Relaxed structures from a DFT study of one Re atom on free-standing pristine monolayer 1H-MoS2

They can include metastable forms and reference structures, such as a clean host or a free molecule. Learned potentials proposed many of the starting structures, and made any amorphous part.

A slab (Mo27ReS54, net moment 1 μB), relaxed in r2SCAN+rVV10:
82
Lattice="14.2758 8.2421 0 -14.2758 8.2421 0 0 0 17" pbc="T T F"
S -0.01 3.757 5.882
S 11.016 6.371 5.882
S -12.628 9.143 5.949
S 0.043 14.606 5.949
S -1.53 0.883 5.973
S -6.319 3.648 6.039
S -3.152 3.592 6.029
S 3.199 3.656 5.963
S -11.102 6.409 6.033
S -7.926 6.391 6.033
S -4.751 6.369 6.02
S -1.591 6.42 5.979
S 1.61 6.45 5.959
S 4.776 6.418 5.983
S 7.919 6.409 5.979
S -9.503 9.143 6.007
S -6.347 9.119 6.003
S -3.17 9.138 5.983
S 0.023 9.165 5.982
S 3.204 9.178 6.003
S 6.383 9.171 6.02
S 9.588 9.175 6.028
S -7.927 11.881 5.981
S -4.782 11.864 5.958
S -1.567 11.885 5.962
S 1.605 11.9 6.008
S 4.777 11.91 6.033
Mo 0.098 1.93 7.425
Mo -1.623 15.433 7.424
Mo -1.57 4.582 7.526
Mo 1.603 4.606 7.489
Mo 4.771 4.577 7.531
Mo 0.014 7.332 7.528
Mo 3.19 7.335 7.539
Mo 9.521 7.31 7.525
Mo -11.094 10.077 7.538
Mo -4.758 10.053 7.539
Mo -1.578 10.063 7.531
Mo -6.344 12.805 7.527
Mo -3.188 12.791 7.487
Mo 0 12.811 7.538
Mo -3.043 1.756 7.59
Mo -4.724 4.542 7.586
Mo -7.912 4.567 7.595
Mo -12.712 7.338 7.566
Mo -9.516 7.324 7.584
Mo -6.333 7.303 7.577
Mo -3.164 7.317 7.551
Mo 6.356 7.322 7.551
Mo -7.924 10.06 7.558
Mo 1.601 10.073 7.559
Mo 4.784 10.074 7.577
Mo 7.98 10.061 7.586
Mo 3.174 12.821 7.584
S 0.031 3.7 9.042
S -3.189 14.605 9.041
S -6.31 3.642 9.149
S -3.091 3.606 9.12
S 3.172 3.682 9.072
S -11.12 6.42 9.13
S -7.922 6.406 9.142
S -4.728 6.39 9.128
S -1.567 6.408 9.091
S 1.599 6.41 9.077
S 4.767 6.403 9.096
S 7.942 6.394 9.09
S -6.331 9.149 9.115
S 3.186 9.149 9.115
S 6.377 9.141 9.128
S 9.607 9.115 9.12
S -9.523 9.17 9.12
S -3.162 9.154 9.096
S 0.003 9.151 9.097
S -7.924 11.906 9.096
S -4.752 11.894 9.076
S -1.604 11.895 9.072
S 1.572 11.904 9.12
S 4.766 11.899 9.142
S 1.493 0.927 9.16
S -0.054 14.725 9.162
Re 13.394 8.749 9.317
S 12.449 9.293 11.118

A slab (Mo27ReS54, net moment 1 μB), relaxed in r2SCAN+rVV10:
82
Lattice="14.2758 8.2421 0 -14.2758 8.2421 0 0 0 17" pbc="T T F"
S -6.325 3.653 6.323
S -3.159 3.655 6.321
S 0.018 3.661 6.333
S 3.196 3.655 6.321
S -11.08 6.398 6.324
S -7.914 6.4 6.322
S -4.741 6.397 6.323
S -1.567 6.405 6.324
S 1.603 6.405 6.324
S 4.777 6.397 6.322
S 7.951 6.4 6.322
S -12.664 9.142 6.333
S -9.495 9.143 6.324
S -6.325 9.145 6.319
S -3.154 9.149 6.319
S 0.018 9.145 6.322
S 3.19 9.149 6.319
S 6.361 9.145 6.319
S 9.531 9.143 6.324
S 12.7 9.142 6.333
S -7.915 11.895 6.322
S -4.743 11.893 6.319
S -1.566 11.895 6.322
S 1.602 11.895 6.322
S 4.779 11.893 6.319
S -3.16 14.64 6.324
S 0.018 14.636 6.321
Mo 0.018 1.821 7.831
Mo -3.165 1.835 7.884
Mo -7.912 4.568 7.878
Mo -4.742 4.568 7.885
Mo -1.586 4.57 7.884
Mo 1.622 4.57 7.884
Mo 4.778 4.569 7.884
Mo -9.497 7.314 7.883
Mo -6.326 7.315 7.878
Mo -3.157 7.32 7.877
Mo 0.018 7.317 7.882
Mo 3.193 7.321 7.876
Mo 6.363 7.315 7.877
Mo 9.534 7.314 7.882
Mo -11.074 10.077 7.884
Mo -7.907 10.062 7.877
Mo -4.74 10.062 7.876
Mo -1.568 10.063 7.877
Mo 1.604 10.063 7.877
Mo 4.777 10.063 7.876
Mo 7.943 10.062 7.877
Mo -6.327 12.81 7.877
Mo -3.158 12.805 7.876
Mo 0.018 12.808 7.885
Mo 3.194 12.805 7.877
Mo -1.561 15.54 7.884
Mo 1.597 15.54 7.884
S -3.156 3.653 9.446
S 3.193 3.653 9.445
S -7.911 6.398 9.436
S -4.742 6.403 9.435
S -1.577 6.41 9.436
S 1.613 6.41 9.436
S 4.778 6.403 9.435
S 7.947 6.398 9.435
S -9.485 9.149 9.436
S -6.323 9.146 9.434
S 0.018 9.149 9.436
S 6.359 9.146 9.433
S 9.522 9.149 9.436
S -3.155 9.15 9.434
S 3.192 9.15 9.433
S -7.909 11.893 9.435
S -4.743 11.892 9.433
S -1.571 11.891 9.435
S 1.607 11.891 9.435
S 4.779 11.891 9.434
S 7.945 11.893 9.435
S -3.159 14.628 9.436
S 0.018 14.639 9.445
S 3.195 14.628 9.436
S 0.019 3.7 9.513
S -12.63 9.123 9.512
S 12.666 9.122 9.513
Re 0.019 1.82 10.681

A slab (Mo27ReS54, net moment 3 μB), relaxed in r2SCAN+rVV10:
82
Lattice="14.2758 8.2421 0 -14.2758 8.2421 0 0 0 17" pbc="T T F"
S -1.606 0.964 5.95
S 1.603 0.965 5.95
S -3.25 14.586 5.883
S 3.249 14.585 5.882
S -6.327 3.668 5.981
S -3.168 3.672 6.007
S -0.002 3.653 6.033
S 3.166 3.67 6.009
S 6.325 3.668 5.982
S -7.885 6.4 5.959
S -4.726 6.417 6.003
S -1.573 6.413 6.033
S 1.571 6.412 6.033
S 4.724 6.416 6.004
S 7.883 6.4 5.959
S -9.511 9.173 5.963
S -6.33 9.159 5.983
S -3.142 9.174 6.02
S -0.001 9.176 6.039
S 3.14 9.173 6.02
S 6.328 9.158 5.983
S 9.509 9.173 5.962
S -4.767 11.885 5.98
S -1.536 11.947 6.029
S 1.535 11.947 6.029
S 4.765 11.885 5.979
S -0.001 14.706 5.974
Mo 12.554 7.35 7.425
Mo -12.556 7.351 7.424
Mo -7.919 4.576 7.527
Mo 7.917 4.576 7.528
Mo -9.484 7.316 7.488
Mo -6.329 7.326 7.539
Mo 6.327 7.326 7.539
Mo 9.483 7.316 7.488
Mo -11.097 10.067 7.539
Mo -7.928 10.074 7.532
Mo 7.925 10.074 7.531
Mo 11.094 10.07 7.537
Mo -3.185 12.822 7.526
Mo 3.183 12.821 7.525
Mo -0.002 1.795 7.567
Mo -4.752 4.581 7.558
Mo -1.586 4.57 7.584
Mo 1.583 4.569 7.585
Mo 4.75 4.58 7.559
Mo -3.16 7.337 7.577
Mo -0.001 7.337 7.595
Mo 3.158 7.336 7.577
Mo -4.757 10.075 7.552
Mo -1.573 10.111 7.586
Mo 1.571 10.111 7.586
Mo 4.755 10.074 7.551
Mo -0.001 12.959 7.591
S -11.055 6.408 9.042
S 11.053 6.408 9.043
S -3.181 3.64 9.12
S -0.002 3.632 9.13
S 3.178 3.64 9.12
S -7.925 6.41 9.077
S -4.76 6.415 9.115
S -1.589 6.409 9.142
S 1.586 6.409 9.143
S 4.757 6.415 9.115
S 7.923 6.41 9.077
S -9.501 9.136 9.073
S 9.5 9.137 9.072
S -6.348 9.157 9.096
S -3.172 9.183 9.128
S -0.001 9.187 9.149
S 3.17 9.183 9.128
S 6.346 9.157 9.096
S -7.928 11.9 9.097
S -4.768 11.912 9.091
S 4.766 11.912 9.09
S 7.926 11.9 9.096
S -1.579 11.993 9.12
S 1.578 11.993 9.12
S -12.727 9.066 9.163
S 12.724 9.059 9.16
Re 0.005 15.457 9.318
S -0.011 14.365 11.118

A slab (Mo27ReS54, net moment 3 μB), relaxed in r2SCAN+rVV10:
82
Lattice="14.2758 8.2421 0 -14.2758 8.2421 0 0 0 17" pbc="T T F"
S 10.885 6.285 6.623
S -1.591 1.119 6.833
S -3.193 3.729 6.846
S -1.598 6.441 6.83
S -4.79 6.465 6.818
S -0.006 9.14 6.816
S 3.203 9.105 6.818
S 6.349 9.117 6.83
S -3.206 9.183 6.83
S 9.515 9.196 6.828
S -1.554 11.885 6.828
S 1.632 11.855 6.846
S 4.779 11.88 6.83
S 7.912 11.91 6.816
S 0.173 14.547 6.832
S 6.309 3.643 6.911
S -0.001 3.692 6.918
S 4.756 6.345 6.878
S -11.08 6.396 6.917
S -7.952 6.432 6.868
S 1.594 6.383 6.868
S 7.902 6.396 6.854
S -6.404 9.189 6.878
S -4.786 11.888 6.854
S 3.137 3.579 6.965
S -9.608 9.17 6.965
S 1.463 0.845 7.124
Mo 12.621 7.287 7.884
Mo -3.23 1.93 8.433
Mo -4.799 4.638 8.367
Mo 7.93 4.579 8.428
Mo -1.606 4.658 8.424
Mo -6.357 7.35 8.41
Mo -0.008 7.336 8.393
Mo 3.186 7.305 8.41
Mo 6.342 7.306 8.415
Mo -3.191 7.36 8.382
Mo 9.529 7.358 8.355
Mo 1.616 10.01 8.367
Mo 4.778 10.042 8.382
Mo -4.779 10.082 8.415
Mo -1.594 10.066 8.38
Mo 7.92 10.072 8.38
Mo 0.056 12.723 8.433
Mo -3.14 12.817 8.355
Mo 3.231 12.765 8.424
Mo 6.349 12.81 8.393
Mo 1.575 4.601 8.475
Mo 4.74 4.552 8.479
Mo -9.504 7.306 8.474
Mo -7.965 10.072 8.479
Mo 3.099 1.79 8.566
Mo -0.127 2.013 8.618
Mo 1.679 15.368 8.617
S 11.344 6.55 9.787
S -6.347 3.664 9.936
S -3.265 3.8 9.946
S -4.77 6.447 9.945
S 7.977 6.432 9.949
Re 13.492 7.79 9.918
S 3.198 9.131 9.945
S -0.001 9.157 9.936
S 9.493 9.171 9.942
S 1.658 11.758 9.946
S -4.718 11.935 9.949
S -1.588 11.879 9.941
S 6.357 3.671 10.02
S -7.889 6.384 9.98
S 4.762 6.409 9.993
S -1.614 6.484 9.961
S 1.583 6.461 9.98
S 6.354 9.147 9.951
S -6.345 9.163 9.993
S -3.178 9.172 9.951
S 4.807 11.845 9.961
S 3.143 3.663 10.063
S -0.027 3.863 10.074
S -9.533 9.133 10.063
S 3.332 14.53 10.073
S 1.388 0.801 10.162
S -1.759 1.539 10.377
S 0.453 14.193 10.376

A slab (Mo27ReS54, net moment 1 μB), relaxed in r2SCAN+rVV10:
82
Lattice="14.2758 8.2421 0 -14.2758 8.2421 0 0 0 17" pbc="T T F"
S -0.003 3.97 6.835
S 10.832 6.254 6.83
S 3.438 14.496 6.833
S -6.294 3.632 6.942
S 6.288 3.631 6.942
S -3.151 3.684 6.949
S 3.145 3.682 6.949
S -7.826 6.362 6.931
S -4.722 6.41 6.937
S 4.717 6.41 6.936
S 7.82 6.362 6.929
S -1.601 6.526 6.933
S 1.595 6.527 6.932
S -9.514 9.126 6.948
S -6.366 9.123 6.936
S 6.36 9.123 6.935
S 9.508 9.127 6.946
S -3.195 9.19 6.937
S -0.003 9.218 6.943
S 3.189 9.19 6.936
S -4.857 11.835 6.93
S 4.852 11.835 6.931
S -1.619 11.914 6.948
S 1.614 11.914 6.948
S -12.692 9.153 6.976
S 12.686 9.153 6.975
S -0.002 14.653 6.974
Mo 3.2 1.847 8.501
Mo -0.003 2.406 8.504
Mo 7.857 4.537 8.499
Mo -4.724 4.584 8.501
Mo 4.719 4.584 8.5
Mo -1.589 4.726 8.502
Mo 1.582 4.726 8.501
Mo 12.189 7.038 8.496
Mo -9.392 7.251 8.5
Mo -6.298 7.301 8.5
Mo 6.292 7.3 8.499
Mo 9.386 7.251 8.498
Mo -3.178 7.381 8.501
Mo -0.003 7.408 8.501
Mo 3.173 7.381 8.5
Re 14.273 8.241 8.5
Mo -7.947 10.038 8.5
Mo -4.808 10.042 8.5
Mo 4.803 10.042 8.5
Mo 7.942 10.038 8.499
Mo -1.612 10.102 8.5
Mo 1.607 10.102 8.5
Mo 11.071 10.09 8.5
Mo -3.305 12.747 8.499
Mo 3.299 12.747 8.5
Mo -0.002 12.786 8.499
Mo 6.414 12.779 8.5
Mo 2.081 15.28 8.5
S -1.586 0.918 10.025
S 1.583 0.913 10.025
S 0 14.654 10.024
S 6.289 3.632 10.057
S -3.152 3.683 10.054
S 3.146 3.683 10.052
S -7.826 6.362 10.069
S -4.723 6.411 10.065
S 4.718 6.41 10.063
S 7.821 6.362 10.067
S -1.601 6.527 10.071
S 1.596 6.527 10.07
S -9.513 9.126 10.052
S -6.366 9.124 10.064
S 6.361 9.123 10.063
S 9.508 9.126 10.051
S -3.195 9.191 10.064
S -0.003 9.219 10.058
S 3.19 9.19 10.064
S -4.857 11.836 10.068
S 4.851 11.835 10.069
S -1.619 11.916 10.051
S 1.614 11.915 10.052
S 7.981 11.873 10.058
S -0.003 3.972 10.17
S -10.838 6.256 10.167
S 10.833 6.256 10.164

A slab (Mo27ReS54, net moment 3 μB), relaxed in r2SCAN+rVV10:
82
Lattice="14.2758 8.2421 0 -14.2758 8.2421 0 0 0 17" pbc="T T F"
S -0.016 4.039 6.747
S -12.348 8.948 6.721
S 12.408 9.001 6.792
S -3.199 3.677 6.987
S 3.171 3.663 7
S -7.91 6.395 6.982
S -4.766 6.421 6.982
S 4.753 6.412 6.987
S 7.907 6.399 6.986
S -1.622 6.486 6.984
S 1.604 6.482 6.984
S -9.443 9.141 6.986
S 6.324 9.146 6.987
S 9.445 9.146 6.98
S -6.329 9.153 6.988
S -3.18 9.183 6.986
S -0.005 9.184 6.983
S 3.172 9.174 6.989
S -7.932 11.903 6.986
S -4.779 11.897 6.988
S -1.595 11.904 6.985
S 1.589 11.897 6.983
S 4.773 11.887 6.986
S 7.92 11.9 6.984
S -3.221 14.602 6.98
S -0.002 14.633 6.991
S 3.221 14.585 6.987
Mo 0.054 1.842 7.328
Mo -4.773 4.588 8.536
Mo -1.615 4.645 8.517
Mo 4.758 4.578 8.541
Mo 7.918 4.574 8.548
Mo 1.584 4.654 8.526
Mo -9.481 7.302 8.541
Mo -6.34 7.322 8.547
Mo 6.332 7.32 8.548
Mo 9.485 7.31 8.541
Mo -3.192 7.362 8.544
Mo -0.006 7.368 8.541
Mo 3.178 7.354 8.547
Mo -11.043 10.034 8.526
Mo -7.901 10.069 8.547
Mo -1.591 10.086 8.547
Mo 1.583 10.082 8.547
Mo 7.898 10.065 8.544
Mo 11.028 10.067 8.519
Mo -3.197 12.802 8.545
Mo 0.001 12.811 8.538
Mo 3.191 12.787 8.545
Mo 6.35 12.813 8.546
Mo -1.637 15.514 8.521
Mo 1.635 15.522 8.519
Mo -4.762 10.077 8.55
Mo 4.757 10.07 8.55
Re 0.063 1.845 9.572
S -3.186 3.672 10.062
S 3.165 3.659 10.063
S 6.338 3.661 10.105
S -7.915 6.397 10.108
S -4.762 6.413 10.103
S 4.751 6.406 10.104
S 7.913 6.403 10.107
S -1.615 6.46 10.088
S 1.596 6.463 10.096
S -9.463 9.144 10.094
S 6.33 9.147 10.11
S -6.333 9.151 10.11
S -3.176 9.178 10.11
S -0.006 9.179 10.108
S 3.169 9.172 10.109
S 9.47 9.153 10.093
S -4.776 11.901 10.109
S -1.59 11.91 10.101
S 1.584 11.904 10.104
S 4.772 11.892 10.11
S 7.929 11.902 10.101
S -3.204 14.619 10.095
S 0.001 14.645 10.062
S 3.203 14.603 10.088
S 12.47 9.038 10.21
S -0.019 3.97 10.254
S -12.408 8.98 10.279

A slab (Mo27ReS54, net moment 3 μB), relaxed in r2SCAN+rVV10:
82
Lattice="14.2758 8.2421 0 -14.2758 8.2421 0 0 0 17" pbc="T T F"
S -12.474 9.033 6.623
S 3.172 3.701 6.827
S 0.003 3.867 6.833
S 4.775 6.415 6.815
S 7.909 6.386 6.829
S 1.605 6.476 6.846
S 12.514 9.053 6.833
S 0.01 9.188 6.829
S 3.201 9.212 6.817
S -7.938 11.865 6.829
S -4.791 11.852 6.817
S -1.583 11.887 6.815
S 1.618 11.93 6.829
S -3.22 14.603 6.845
S -0.034 14.633 6.827
S -7.898 6.391 6.909
S -1.587 6.439 6.917
S -9.491 9.144 6.853
S -6.344 9.092 6.876
S -3.182 9.13 6.867
S 9.492 9.143 6.917
S 6.363 9.179 6.867
S 4.815 11.937 6.876
S 3.198 14.636 6.853
S -6.256 3.675 6.963
S -4.725 6.326 6.963
S -3.051 3.593 7.123
Mo 0.066 1.793 7.885
Mo 3.158 1.862 8.355
Mo 4.768 4.577 8.379
Mo 1.642 4.677 8.433
Mo -9.518 7.326 8.427
Mo 6.339 7.315 8.391
Mo 9.457 7.27 8.423
Mo 0.018 7.405 8.423
Mo 3.21 7.385 8.366
Mo -7.93 10.053 8.414
Mo -4.774 10.053 8.408
Mo -1.58 10.084 8.391
Mo 1.603 10.107 8.38
Mo 4.768 10.097 8.408
Mo -6.366 12.789 8.381
Mo -3.205 12.758 8.366
Mo 0.005 12.813 8.379
Mo 3.191 12.83 8.414
Mo -1.644 15.47 8.433
Mo 1.552 15.564 8.354
Mo -7.899 4.577 8.477
Mo -6.328 7.299 8.477
Mo -3.163 7.349 8.473
Mo 7.916 10.054 8.473
Mo -4.687 4.537 8.565
Mo -1.462 4.76 8.617
Mo 11.008 9.874 8.617
S 1.343 1.055 9.785
Re -0.805 2.296 9.92
S 3.195 3.675 9.941
S -11.146 6.44 9.948
S 4.759 6.412 9.934
S 1.676 6.548 9.945
S -9.564 9.179 9.948
S 3.182 9.194 9.944
S -7.941 11.894 9.95
S -4.786 11.878 9.944
S -1.588 11.904 9.934
S 1.59 11.919 9.949
S -3.247 14.505 9.945
S 0 14.626 9.941
S -7.945 6.418 10.019
S 7.88 6.35 9.959
S 6.301 9.131 9.979
S -6.35 9.156 9.991
S -3.171 9.208 9.979
S 0.026 9.231 9.96
S 4.757 11.91 9.991
S -4.731 6.411 10.061
S -1.561 6.611 10.072
S 9.355 9.035 10.072
S 7.944 11.88 10.061
S -2.977 3.55 10.161
S 0.171 4.287 10.377
S 12.234 8.698 10.376

A slab (Mo27ReS54, net moment 3 μB), relaxed in r2SCAN+rVV10:
82
Lattice="14.2758 8.2421 0 -14.2758 8.2421 0 0 0 17" pbc="T T F"
S -0.024 3.913 6.906
S -7.847 6.319 6.932
S 7.826 6.333 6.934
S -4.729 6.376 6.941
S 4.69 6.363 6.945
S 11.027 6.385 6.947
S -1.612 6.586 6.886
S 1.562 6.612 6.873
S -12.473 9.048 6.903
S -9.288 8.998 6.858
S 9.284 9.019 6.869
S -6.275 9.115 6.937
S 6.25 9.107 6.937
S 12.479 9.089 6.902
S -3.178 9.213 6.935
S 3.145 9.211 6.935
S -0.023 9.269 6.932
S 7.938 11.845 6.94
S -7.978 11.852 6.944
S -4.799 11.901 6.936
S 1.577 11.949 6.942
S 4.768 11.887 6.934
S -1.614 11.956 6.94
S 3.233 14.606 6.948
S -3.167 3.584 7.014
S 3.074 3.562 7.017
S -0.01 14.682 6.951
Re -1.138 2.377 8.503
Mo 1.244 2.441 8.502
Mo -4.767 4.543 8.5
Mo 4.714 4.529 8.5
Mo -1.609 4.88 8.5
Mo 1.557 4.936 8.5
Mo -9.391 7.235 8.5
Mo -6.294 7.278 8.5
Mo 6.262 7.273 8.499
Mo 9.377 7.253 8.5
Mo -3.183 7.391 8.499
Mo 3.143 7.391 8.499
Mo -0.026 7.464 8.499
Mo -10.74 9.778 8.5
Mo 10.753 9.819 8.5
Mo -7.853 10.001 8.5
Mo 7.829 9.998 8.499
Mo -4.75 10.084 8.499
Mo -1.606 10.141 8.499
Mo 1.567 10.134 8.499
Mo 4.721 10.075 8.499
Mo -6.406 12.769 8.5
Mo -3.228 12.821 8.5
Mo 3.2 12.804 8.5
Mo 6.373 12.757 8.5
Mo -0.019 12.857 8.5
Mo -1.647 15.53 8.5
Mo 1.629 15.499 8.501
S -3.167 3.584 9.986
S 3.074 3.563 9.984
S -0.01 14.681 10.049
S -0.024 3.916 10.097
S -7.847 6.319 10.067
S 7.826 6.333 10.065
S -4.729 6.376 10.058
S 4.69 6.364 10.054
S 11.027 6.385 10.052
S -1.613 6.586 10.113
S 1.562 6.613 10.126
S -12.472 9.047 10.099
S -9.287 8.998 10.142
S 9.283 9.019 10.13
S -6.274 9.115 10.063
S 6.249 9.107 10.062
S 12.476 9.087 10.102
S -3.178 9.213 10.064
S 3.145 9.211 10.063
S -0.023 9.269 10.067
S 7.938 11.845 10.059
S -7.978 11.852 10.056
S -4.799 11.901 10.063
S 1.577 11.948 10.058
S 4.768 11.887 10.065
S -1.614 11.956 10.059
S 3.233 14.605 10.052

A slab (Mo27ReS54, net moment 3 μB), relaxed in r2SCAN+rVV10:
82
Lattice="14.2758 8.2421 0 -14.2758 8.2421 0 0 0 17" pbc="T T F"
S 0.012 3.755 5.882
S -11.014 6.369 5.882
S 12.631 9.141 5.949
S -0.041 14.604 5.95
S 3.154 3.59 6.029
S -3.197 3.653 5.962
S -7.917 6.406 5.979
S -4.774 6.416 5.983
S -1.608 6.447 5.959
S 1.593 6.418 5.98
S 4.753 6.367 6.02
S 7.929 6.388 6.033
S -12.743 9.122 5.973
S 3.172 9.135 5.984
S 6.349 9.117 6.003
S 9.505 9.141 6.007
S -9.586 9.172 6.028
S -6.381 9.169 6.02
S -3.202 9.176 6.004
S -0.021 9.163 5.982
S -7.954 11.888 6.039
S -4.775 11.908 6.034
S -1.603 11.897 6.008
S 1.569 11.883 5.963
S 4.783 11.861 5.959
S 7.928 11.879 5.982
S -3.171 14.649 6.033
Mo -0.096 1.928 7.425
Mo 1.625 15.431 7.424
Mo -4.769 4.574 7.531
Mo -1.601 4.604 7.488
Mo 1.572 4.58 7.526
Mo -9.519 7.307 7.525
Mo -3.188 7.332 7.539
Mo -0.011 7.33 7.528
Mo 1.58 10.061 7.532
Mo 4.76 10.051 7.539
Mo 11.096 10.074 7.538
Mo 0.002 12.809 7.539
Mo 3.191 12.789 7.488
Mo 6.346 12.803 7.528
Mo 4.726 4.539 7.587
Mo -6.354 7.32 7.552
Mo 3.166 7.314 7.552
Mo 6.335 7.301 7.577
Mo 9.518 7.321 7.584
Mo -11.23 9.996 7.59
Mo -7.978 10.059 7.587
Mo -4.782 10.072 7.577
Mo -1.598 10.071 7.559
Mo 7.926 10.058 7.559
Mo -6.362 12.807 7.596
Mo -3.172 12.819 7.585
Mo -1.561 15.579 7.567
S -0.03 3.698 9.042
S 3.191 14.603 9.042
S 3.093 3.603 9.12
S -3.17 3.679 9.072
S -7.94 6.391 9.091
S -4.765 6.4 9.097
S -1.597 6.407 9.077
S 1.569 6.405 9.091
S 4.73 6.387 9.128
S 7.924 6.404 9.143
S -9.605 9.112 9.12
S -6.375 9.138 9.128
S -3.184 9.147 9.116
S -0.001 9.148 9.097
S 6.333 9.147 9.115
S 3.164 9.151 9.097
S 9.526 9.167 9.12
S -7.964 11.882 9.149
S -4.764 11.896 9.143
S -1.57 11.902 9.12
S 1.606 11.893 9.073
S 4.755 11.891 9.077
S 7.926 11.903 9.097
S -3.153 14.66 9.13
S -1.491 0.924 9.16
S 0.056 14.723 9.162
Re -13.393 8.745 9.317
S 1.826 1.054 11.118
